Relaxed crystal structures

Sc24Ge7N16S (P-6m2), no spin, relaxed in r2SCAN:
{"group": "P-6m2", "cell": {"a": 6.467, "c": 18.441}, "sites": [["S", "1a", 0, 0, 0], ["Ge", "3j", 0.5251, 0.4749, 0], ["Ge", "1b", 0, 0, 0.5], ["Ge", "3k", 0.5031, 0.4969, 0.5], ["Sc", "2g", 0, 0, 0.2465], ["Sc", "6n", 0.4987, 0.5013, 0.2476], ["Sc", "2i", "2/3", "1/3", 0.1194], ["Sc", "6n", 0.1666, 0.8334, 0.11], ["Sc", "2h", "1/3", "2/3", 0.3829], ["Sc", "6n", 0.8334, 0.1666, 0.3816], ["N", "2i", "2/3", "1/3", 0.3186], ["N", "6n", 0.1674, 0.8326, 0.3192], ["N", "2h", "1/3", "2/3", 0.1722], ["N", "6n", 0.8364, 0.1636, 0.1756]]}

Sc3GeN2 (P63/mmc), relaxed in revTPSS:
{"group": "P6_3/mmc", "cell": {"a": 3.21, "c": 18.731}, "sites": [["Sc", "2a", 0, 0, 0], ["Sc", "4f", "1/3", "2/3", 0.133], ["Ge", "2b", 0, 0, 0.25], ["N", "4f", "1/3", "2/3", 0.5712]]}
